Relaxed structures: F-43m AlAs(100) on P42/mnm TiO2(100)

6 cells of AlAs(100) on 7 of TiO2(100), with [010] along [01-1]; the film is strained by +2.5% and −3.8% in the plane and +0.8% along its normal. The learned potential PET-MAD placed the film on the substrate, for up to three pairs of terminations. DFT then relaxed up to 6 Å on each side of the interface, with the rest of the substrate held and the rest of the film rigid, and the same atoms of each slab alone.

The interface (42 Al, 42 As, 112 O and 56 Ti atoms), relaxed in r2SCAN+rVV10:
252
Lattice="2.9574 4.5875 0 -14.787 9.175 0 0 0 51.2" pbc="T T F"
O -0.002 1.715 6.804
O -8.874 6.302 6.804
O -5.917 6.302 6.804
O -2.959 6.302 6.804
O -0.002 6.302 6.804
O -11.831 10.89 6.804
O -8.874 10.89 6.804
Ti -1.482 2.211 7.779
Ti -10.354 6.798 7.779
Ti -7.397 6.798 7.779
Ti -4.44 6.798 7.779
Ti -1.482 6.798 7.779
Ti -13.312 11.386 7.779
Ti -10.354 11.386 7.779
O -2.955 3.413 8.561
O 0.003 3.413 8.561
O -11.827 8 8.561
O -8.869 8 8.561
O -5.912 8 8.561
O -2.955 8 8.561
O -11.827 12.588 8.561
O -1.478 1.005 9.148
O -7.393 5.592 9.148
O -4.435 5.592 9.148
O -1.478 5.592 9.148
O -13.307 10.18 9.148
O -10.35 10.18 9.148
O -7.392 10.18 9.148
Ti -5.924 4.555 10.021
Ti -2.967 4.555 10.021
Ti -0.01 4.555 10.021
Ti -11.839 9.142 10.021
Ti -8.882 9.142 10.021
Ti -5.924 9.142 10.021
Ti -11.839 13.73 10.021
O -4.437 3.74 10.916
O -1.479 3.74 10.916
O 1.478 3.74 10.916
O -13.309 8.327 10.916
O -10.352 8.327 10.916
O -7.394 8.327 10.916
O -4.437 8.327 10.916
O 0 1.45 11.43
O -8.872 6.037 11.43
O -5.914 6.037 11.43
O -2.957 6.037 11.43
O 0 6.037 11.43
O -11.829 10.625 11.43
O -8.872 10.625 11.43
Ti -1.479 2.294 12.334
Ti 1.479 2.294 12.334
Ti -10.351 6.881 12.334
Ti -7.394 6.881 12.334
Ti -4.436 6.881 12.334
Ti -1.479 6.881 12.334
Ti -10.351 11.469 12.334
O -2.957 3.192 13.232
O 0 3.192 13.232
O -11.83 7.779 13.232
O -8.872 7.779 13.232
O -5.915 7.779 13.232
O -2.957 7.779 13.232
O -11.83 12.367 13.232
O -7.394 5.485 13.73
O -4.436 5.485 13.73
O -1.479 5.485 13.73
O 1.479 5.485 13.73
O -13.308 10.073 13.73
O -10.351 10.073 13.73
O -7.394 10.073 13.73
Ti 0 0 14.628
Ti -5.915 4.588 14.628
Ti -2.957 4.588 14.628
Ti 0 4.588 14.628
Ti -11.83 9.175 14.628
Ti -8.872 9.175 14.628
Ti -5.915 9.175 14.628
O -4.436 3.689 15.526
O -1.479 3.689 15.526
O 1.479 3.69 15.526
O -13.308 8.277 15.526
O -10.351 8.277 15.526
O -7.394 8.277 15.526
O -4.436 8.277 15.526
O 0 1.396 16.024
O -8.872 5.983 16.024
O -5.915 5.983 16.024
O -2.957 5.983 16.024
O 0 5.983 16.024
O -11.83 10.571 16.024
O -8.872 10.571 16.024
Ti -1.479 2.294 16.922
Ti 1.479 2.294 16.922
Ti -10.351 6.881 16.922
Ti -7.394 6.881 16.922
Ti -4.436 6.881 16.922
Ti -1.479 6.881 16.922
Ti -10.351 11.469 16.922
O -2.957 3.192 17.82
O 0 3.192 17.82
O -11.83 7.779 17.82
O -8.872 7.779 17.82
O -5.915 7.779 17.82
O -2.957 7.779 17.82
O -11.83 12.367 17.82
O -7.394 5.485 18.318
O -4.436 5.485 18.318
O -1.479 5.485 18.318
O 1.479 5.485 18.318
O -13.308 10.073 18.318
O -10.351 10.073 18.318
O -7.394 10.073 18.318
Ti 0 0 19.216
Ti -5.915 4.588 19.216
Ti -2.957 4.588 19.216
Ti 0 4.588 19.216
Ti -11.83 9.175 19.216
Ti -8.872 9.175 19.216
Ti -5.915 9.175 19.216
O -4.444 3.699 20.14
O -1.482 3.681 20.104
O 1.503 3.715 20.137
O -13.313 8.299 20.121
O -10.341 8.279 20.129
O -7.413 8.256 20.12
O -4.43 8.268 20.131
O 0.015 1.419 20.628
O -8.864 10.597 20.625
O -8.881 5.927 20.723
O -5.91 5.96 20.678
O -2.963 5.969 20.708
O -0.016 5.966 20.681
O -11.833 10.559 20.699
Ti -1.504 2.252 21.456
Ti 1.461 2.334 21.491
Ti -7.343 6.837 21.465
Ti -10.376 6.886 21.454
Ti -10.376 11.533 21.485
Ti -4.377 6.908 21.572
Ti -1.533 6.938 21.578
O -0.004 3.33 22.334
O -5.925 7.915 22.309
O -2.933 3.322 22.38
O -8.901 7.845 22.429
O -11.82 7.92 22.364
O -3.006 7.843 22.553
O -11.777 12.455 22.553
O -10.242 10.264 22.91
O -1.397 1.065 23.033
O -13.398 10.278 22.977
O -7.332 5.678 23.085
O -1.456 5.69 23.059
O -7.461 10.277 23.077
O -4.512 5.646 23.166
Ti -11.83 9.371 23.427
Ti -5.883 9.265 23.492
Ti 0.053 4.558 23.636
Ti -2.966 4.543 23.713
Ti -8.852 9.066 23.746
Ti -11.857 13.697 23.964
Ti -5.829 4.537 24.12
O -4.324 3.775 24.731
O -1.425 3.819 24.677
O 1.421 3.886 24.717
O -7.373 8.35 24.651
O -4.815 8.467 24.847
O -10.411 8.818 24.79
O -12.979 8.836 24.913
Al -6.171 7.86 25.896
Al -11.611 8.949 26.133
Al -1.372 3.691 26.445
As -5.913 5.56 26.824
As -0.818 1.49 27.047
As -1.876 5.932 27.024
As -11.649 11.225 27.063
As -10.632 7.259 27.591
As -6.989 9.398 27.603
Al -3.821 5.429 28.394
Al 1.099 2.068 28.485
Al 0.113 6.009 28.527
Al -7.666 4.83 28.582
Al -9.919 11.826 28.718
Al -8.813 8.331 28.877
As -3.369 3.439 29.911
As -4.287 7.324 29.91
As 0.584 4.044 29.965
As -13.283 9.34 30.001
As -8.156 6.482 30.246
As -9.363 10.15 30.322
Al -1.397 3.739 31.406
Al 2.5 4.477 31.446
Al -2.319 7.582 31.411
Al -6.144 6.862 31.499
Al -11.408 9.796 31.524
Al -7.277 10.619 31.521
As -0.891 1.825 32.913
As -5.82 4.884 32.913
As -1.877 5.648 32.913
As -10.749 7.942 32.913
As -6.806 8.707 32.913
As -11.735 11.765 32.913
Al 1.08 2.208 34.327
Al -3.849 5.266 34.327
Al 0.094 6.031 34.327
Al -8.778 8.325 34.327
Al -4.835 9.089 34.327
Al -9.764 12.148 34.327
As -3.356 3.355 35.769
As 0.588 4.119 35.769
As -8.285 6.413 35.769
As -4.342 7.178 35.769
As -13.214 9.471 35.769
As -9.271 10.236 35.769
Al -1.384 3.737 37.183
Al 2.559 4.502 37.183
Al -6.313 6.795 37.183
Al -2.37 7.56 37.183
Al -11.242 9.854 37.183
Al -7.299 10.618 37.183
As -0.891 1.825 38.624
As -5.82 4.884 38.624
As -1.877 5.648 38.624
As -10.749 7.942 38.624
As -6.806 8.707 38.624
As -11.735 11.765 38.624
Al 1.08 2.208 40.038
Al -3.849 5.266 40.038
Al 0.094 6.031 40.038
Al -8.778 8.325 40.038
Al -4.835 9.089 40.038
Al -9.764 12.148 40.038
As -3.353 3.37 41.475
As 0.586 4.105 41.476
As -8.282 6.429 41.475
As -4.343 7.163 41.476
As -13.211 9.487 41.475
As -9.272 10.221 41.476
Al -1.385 3.739 42.931
Al 2.562 4.506 42.909
Al -6.314 6.798 42.931
Al -2.368 7.564 42.909
Al -11.244 9.856 42.931
Al -7.296 10.622 42.909
Al 1.081 2.213 44.245
Al -3.848 5.271 44.245
Al -8.776 8.33 44.245
As -1.161 1.754 44.412
As -6.09 4.812 44.412
As -1.604 5.726 44.415
As -11.019 7.87 44.412
As -6.533 8.785 44.415
As -11.462 11.843 44.415

The strained slab of F-43m AlAs(100) alone (42 Al and 42 As atoms), relaxed in r2SCAN+rVV10:
84
Lattice="2.9574 4.5875 0 -14.787 9.175 0 0 0 30.72" pbc="T T F"
As -0.827 1.548 6.695
Al -1.374 3.765 6.721
As -5.755 4.607 6.694
As -1.919 5.982 6.696
Al -6.301 6.824 6.718
As -10.683 7.666 6.696
As -6.847 9.041 6.695
Al -11.23 9.883 6.721
As -11.776 12.099 6.697
Al 1.092 2.235 8.177
Al -3.837 5.293 8.177
Al 0.107 6.058 8.205
Al -8.764 8.352 8.177
Al -4.821 9.117 8.205
Al -9.75 12.175 8.206
As -3.335 3.391 9.656
As 0.59 4.136 9.657
As -8.263 6.45 9.656
As -4.338 7.195 9.657
As -13.192 9.508 9.657
As -9.267 10.253 9.657
Al -1.372 3.764 11.075
Al 2.571 4.529 11.062
Al -6.301 6.823 11.074
Al -2.358 7.587 11.062
Al -11.23 9.881 11.075
Al -7.286 10.646 11.062
As -0.878 1.853 12.508
As -5.807 4.911 12.508
As -1.864 5.676 12.508
As -10.736 7.97 12.508
As -6.793 8.734 12.508
As -11.722 11.792 12.508
Al 1.093 2.235 13.923
Al -3.836 5.294 13.923
Al 0.108 6.058 13.923
Al -8.765 8.352 13.923
Al -4.821 9.117 13.923
Al -9.75 12.175 13.923
As -3.342 3.382 15.364
As 0.601 4.147 15.364
As -8.271 6.44 15.364
As -4.328 7.205 15.364
As -13.2 9.499 15.364
As -9.257 10.263 15.364
Al -1.371 3.764 16.778
Al 2.572 4.529 16.778
Al -6.3 6.823 16.778
Al -2.357 7.587 16.778
Al -11.229 9.881 16.778
Al -7.286 10.646 16.778
As -0.878 1.853 18.22
As -5.807 4.911 18.22
As -1.864 5.676 18.22
As -10.736 7.97 18.22
As -6.793 8.734 18.22
As -11.722 11.792 18.22
Al 1.093 2.235 19.634
Al -3.836 5.294 19.634
Al 0.108 6.058 19.634
Al -8.765 8.352 19.634
Al -4.821 9.117 19.634
Al -9.75 12.175 19.634
As -3.34 3.398 21.07
As 0.6 4.132 21.071
As -8.269 6.456 21.07
As -4.329 7.19 21.071
As -13.198 9.514 21.07
As -9.258 10.249 21.071
Al -1.372 3.767 22.527
Al 2.575 4.533 22.505
Al -6.301 6.825 22.527
Al -2.354 7.591 22.505
Al -11.23 9.884 22.527
Al -7.283 10.65 22.505
Al 1.095 2.24 23.84
Al -3.834 5.299 23.84
Al -8.763 8.357 23.84
As -1.147 1.781 24.007
As -6.076 4.84 24.007
As -1.59 5.754 24.01
As -11.005 7.898 24.007
As -6.519 8.812 24.01
As -11.448 11.87 24.01

The interface (42 Al, 42 As, 112 O and 56 Ti atoms), relaxed in r2SCAN+rVV10:
252
Lattice="2.9574 4.5875 0 -14.787 9.175 0 0 0 51.84" pbc="T T F"
O -0.002 1.715 6.526
O -8.874 6.302 6.526
O -5.917 6.302 6.526
O -2.959 6.302 6.526
O -0.002 6.302 6.526
O -11.831 10.89 6.526
O -8.874 10.89 6.526
Ti -1.482 2.211 7.501
Ti -10.354 6.798 7.501
Ti -7.397 6.798 7.501
Ti -4.44 6.798 7.501
Ti -1.482 6.798 7.501
Ti -13.312 11.386 7.501
Ti -10.354 11.386 7.501
O -2.955 3.413 8.283
O 0.003 3.413 8.283
O -11.827 8 8.283
O -8.869 8 8.283
O -5.912 8 8.283
O -2.955 8 8.283
O -11.827 12.588 8.283
O -1.478 1.005 8.869
O -7.393 5.592 8.869
O -4.435 5.592 8.869
O -1.478 5.592 8.869
O -13.307 10.18 8.869
O -10.35 10.18 8.869
O -7.392 10.18 8.869
Ti -5.924 4.555 9.743
Ti -2.967 4.555 9.743
Ti -0.01 4.555 9.743
Ti -11.839 9.142 9.743
Ti -8.882 9.142 9.743
Ti -5.924 9.142 9.743
Ti -11.839 13.73 9.743
O -4.437 3.74 10.637
O -1.479 3.74 10.637
O 1.478 3.74 10.637
O -13.309 8.327 10.637
O -10.352 8.327 10.637
O -7.394 8.327 10.637
O -4.437 8.327 10.637
O 0 1.45 11.151
O -8.872 6.037 11.151
O -5.914 6.037 11.151
O -2.957 6.037 11.151
O 0 6.037 11.151
O -11.829 10.625 11.151
O -8.872 10.625 11.151
Ti -1.479 2.294 12.056
Ti 1.479 2.294 12.056
Ti -10.351 6.881 12.056
Ti -7.394 6.881 12.056
Ti -4.436 6.881 12.056
Ti -1.479 6.881 12.056
Ti -10.351 11.469 12.056
O -2.957 3.192 12.954
O 0 3.192 12.954
O -11.83 7.779 12.954
O -8.872 7.779 12.954
O -5.915 7.779 12.954
O -2.957 7.779 12.954
O -11.83 12.367 12.954
O -7.394 5.485 13.452
O -4.436 5.485 13.452
O -1.479 5.485 13.452
O 1.479 5.485 13.452
O -13.308 10.073 13.452
O -10.351 10.073 13.452
O -7.394 10.073 13.452
Ti 0 0 14.35
Ti -5.915 4.588 14.35
Ti -2.957 4.588 14.35
Ti 0 4.588 14.35
Ti -11.83 9.175 14.35
Ti -8.872 9.175 14.35
Ti -5.915 9.175 14.35
O -4.436 3.689 15.248
O -1.479 3.689 15.248
O 1.479 3.69 15.248
O -13.308 8.277 15.248
O -10.351 8.277 15.248
O -7.394 8.277 15.248
O -4.436 8.277 15.248
O 0 1.396 15.746
O -8.872 5.983 15.746
O -5.915 5.983 15.746
O -2.957 5.983 15.746
O 0 5.983 15.746
O -11.83 10.571 15.746
O -8.872 10.571 15.746
Ti -1.479 2.294 16.644
Ti 1.479 2.294 16.644
Ti -10.351 6.881 16.644
Ti -7.394 6.881 16.644
Ti -4.436 6.881 16.644
Ti -1.479 6.881 16.644
Ti -10.351 11.469 16.644
O -2.957 3.192 17.541
O 0 3.192 17.541
O -11.83 7.779 17.541
O -8.872 7.779 17.541
O -5.915 7.779 17.541
O -2.957 7.779 17.541
O -11.83 12.367 17.541
O -7.394 5.485 18.039
O -4.436 5.485 18.039
O -1.479 5.485 18.039
O 1.479 5.485 18.039
O -13.308 10.073 18.039
O -10.351 10.073 18.039
O -7.394 10.073 18.039
Ti 0 0 18.937
Ti -5.915 4.588 18.937
Ti -2.957 4.588 18.937
Ti 0 4.588 18.937
Ti -11.83 9.175 18.937
Ti -8.872 9.175 18.937
Ti -5.915 9.175 18.937
O -4.441 3.662 19.882
O -1.501 3.667 19.867
O 1.499 3.735 19.896
O -13.316 8.282 19.858
O -10.332 8.282 19.875
O -7.398 8.264 19.871
O -4.415 8.254 19.913
O -5.908 5.971 20.328
O 0.048 1.433 20.372
O -2.934 5.912 20.424
O -8.914 5.967 20.354
O -11.82 10.572 20.404
O -8.86 10.581 20.354
O -0.028 5.909 20.456
Ti -7.411 6.855 21.134
Ti -1.467 6.918 21.112
Ti -1.399 2.352 21.226
Ti 1.48 2.38 21.243
Ti -4.447 6.829 21.233
Ti -10.398 6.87 21.219
Ti -10.357 11.485 21.216
O -11.806 7.905 22.132
O -0.02 3.319 22.241
O -8.851 7.721 22.246
O -5.96 7.687 22.205
O -3.035 3.064 22.265
O -2.926 7.634 22.331
O -11.715 12.471 22.268
O -4.503 5.35 22.59
O -7.47 5.431 22.558
O -1.305 0.989 22.698
O -7.497 10.126 22.726
O -10.167 10.183 22.714
O -13.217 10.325 22.765
Ti -6.101 4.541 23.4
O -1.633 5.081 23.432
Ti -6.083 9.108 23.381
Ti -11.684 9.255 23.383
Ti 0.325 4.696 23.531
Ti -14.489 9.185 23.53
Ti -3.218 4.352 23.574
Ti -8.947 8.957 23.562
O -4.567 8.259 24.449
O -10.495 8.208 24.601
O 1.75 4.126 24.655
O -13.014 8.726 24.694
O -7.477 8.605 24.797
O -4.791 4.719 24.934
As -2.944 2.152 25.167
As -7.805 5.242 25.548
O 0.454 2.172 25.803
As -10.829 11.032 25.82
Al -11.746 7.945 25.922
Al 1.911 3.039 26.057
Al -5.623 5.089 26.443
Al -6.894 8.895 26.46
Al -1.03 2.03 26.626
Al -1.48 6.072 26.847
As -7.596 10.863 27.652
As -11.415 9.668 27.75
As -6.396 6.98 27.862
As -1.561 3.989 28.016
As 2.196 4.613 27.953
As -2.575 7.832 27.993
Al -8.559 6.613 29.138
Al -13.463 9.649 29.168
Al -9.467 10.348 29.18
Al -3.544 3.642 29.382
Al -4.575 7.48 29.377
Al 0.37 4.345 29.463
As -9.972 12.316 30.645
As 0.87 2.345 30.739
As -8.965 8.496 30.692
As -5.062 9.397 30.735
As -4.067 5.547 30.764
As -0.124 6.302 30.793
Al -1.101 2.041 32.141
Al -6.03 5.1 32.141
Al -2.087 5.864 32.141
Al -10.959 8.158 32.141
Al -7.016 8.923 32.141
Al -11.945 11.981 32.141
As -1.594 3.953 33.582
As 2.349 4.717 33.582
As -6.523 7.011 33.582
As -2.58 7.775 33.582
As -11.452 10.069 33.582
As -7.509 10.834 33.582
Al -3.566 3.571 34.997
Al 0.377 4.335 34.997
Al -8.495 6.629 34.997
Al -4.552 7.393 34.997
Al -13.424 9.687 34.997
Al -9.481 10.452 34.997
As 0.871 2.424 36.438
As -4.059 5.482 36.438
As -0.115 6.246 36.438
As -8.988 8.54 36.438
As -5.044 9.305 36.438
As -9.973 12.363 36.438
Al -1.101 2.041 37.852
Al -6.03 5.1 37.852
Al -2.087 5.864 37.852
Al -10.959 8.158 37.852
Al -7.016 8.923 37.852
Al -11.945 11.981 37.852
As -1.594 3.953 39.293
As 2.349 4.717 39.293
As -6.523 7.011 39.293
As -2.58 7.775 39.293
As -11.452 10.069 39.293
As -7.509 10.834 39.293
Al -3.541 3.564 40.702
Al 0.351 4.348 40.703
Al -8.47 6.622 40.702
Al -4.578 7.407 40.703
Al -13.399 9.681 40.702
Al -9.507 10.465 40.703
As 0.866 2.426 42.118
As -4.063 5.484 42.118
As -8.992 8.543 42.118
As -0.123 6.248 42.191
As -5.052 9.306 42.191
As -9.981 12.364 42.191
Al -0.981 1.557 43.472
Al -5.91 4.615 43.472
Al -2.223 6.356 43.476
Al -10.839 7.673 43.472
Al -7.152 9.414 43.476
Al -12.081 12.472 43.476
As 2.336 4.721 45.277
As -2.593 7.779 45.277
As -7.522 10.837 45.277

The strained slab of F-43m AlAs(100) alone (42 Al and 42 As atoms), relaxed in r2SCAN+rVV10:
84
Lattice="2.9574 4.5875 0 -14.787 9.175 0 0 0 34.56" pbc="T T F"
As -12.874 8.069 7
As -3.737 2.495 7.255
As -6.849 5.984 8.04
Al -4.596 4.678 8.389
Al -2.419 6.103 8.843
Al -11.435 8.443 8.762
Al -11.388 12.419 8.77
Al -2.012 2.314 8.9
Al -5.887 9.567 9.133
As -0.684 0.467 9.989
As -10.362 6.64 10.072
As -6.44 7.36 10.076
As -1.541 4.238 10.249
As -11.411 10.419 10.181
As -5.416 3.431 10.384
Al -13.46 10.025 11.513
Al 0.446 4.559 11.589
Al -8.431 7.043 11.57
Al -4.448 7.621 11.611
Al -9.385 10.751 11.558
Al -3.465 3.793 11.707
As 0.935 2.688 13.047
As -7.978 5.035 12.968
As -12.885 8.098 12.972
As -8.928 8.882 13.049
As -2.979 1.864 13.083
As -3.995 5.747 13.081
Al -1.042 2.331 14.445
Al -5.971 5.389 14.445
Al -2.028 6.154 14.445
Al -10.9 8.448 14.445
Al -6.957 9.212 14.445
Al -11.886 12.271 14.445
As -0.549 0.419 15.886
As -5.478 3.478 15.886
As -1.535 4.242 15.886
As -10.407 6.536 15.886
As -6.464 7.301 15.886
As -11.393 10.359 15.886
Al -3.507 3.86 17.301
Al 0.436 4.625 17.301
Al -8.436 6.918 17.301
Al -4.493 7.683 17.301
Al -13.365 9.977 17.301
Al -9.422 10.741 17.301
As -3.014 1.949 18.742
As 0.929 2.713 18.742
As -7.943 5.007 18.742
As -3.999 5.771 18.742
As -12.872 8.065 18.742
As -8.929 8.83 18.742
Al -1.042 2.331 20.156
Al -5.971 5.389 20.156
Al -2.028 6.154 20.156
Al -10.9 8.448 20.156
Al -6.957 9.212 20.156
Al -11.886 12.271 20.156
As -0.549 0.419 21.597
As -5.478 3.478 21.597
As -1.535 4.242 21.597
As -10.407 6.536 21.597
As -6.464 7.301 21.597
As -11.393 10.359 21.597
Al -3.482 3.854 23.006
Al 0.41 4.638 23.007
Al -8.411 6.912 23.006
Al -4.519 7.696 23.007
Al -13.34 9.97 23.006
Al -9.448 10.755 23.007
As 0.925 2.716 24.422
As -4.004 5.774 24.422
As -8.933 8.832 24.422
As -3.021 1.95 24.495
As -7.95 5.008 24.495
As -12.879 8.066 24.495
Al -0.922 1.846 25.777
Al -5.851 4.905 25.777
Al -2.164 6.645 25.78
Al -10.78 7.963 25.777
Al -7.093 9.704 25.78
Al -12.022 12.762 25.78
As -0.562 0.423 27.581
As -5.491 3.481 27.581
As -10.42 6.54 27.581
